Relaxed crystal structures

Cs2SrHgF6 (Fm-3m), relaxed in r2SCAN:
{"group": "Fm-3m", "cell": {"a": 9.347}, "sites": [["Cs", "8c", 0.25, 0.25, 0.25], ["Sr", "4a", 0, 0, 0], ["Hg", "4b", 0.5, 0.5, 0.5], ["F", "24e", 0.2539, 0, 0]]}

Cs2PbAuF6 (Fm-3m), relaxed in r2SCAN:
{"group": "Fm-3m", "cell": {"a": 9.293}, "sites": [["Cs", "8c", 0.25, 0.25, 0.25], ["Pb", "4a", 0, 0, 0], ["Au", "4b", 0.5, 0.5, 0.5], ["F", "24e", 0.2512, 0, 0]]}

Cs2PbHgF6 (Fm-3m), relaxed in r2SCANh:
{"group": "Fm-3m", "cell": {"a": 9.39}, "sites": [["Cs", "8c", 0.25, 0.25, 0.25], ["Pb", "4a", 0, 0, 0], ["Hg", "4b", 0.5, 0.5, 0.5], ["F", "24e", 0.256, 0, 0]]}
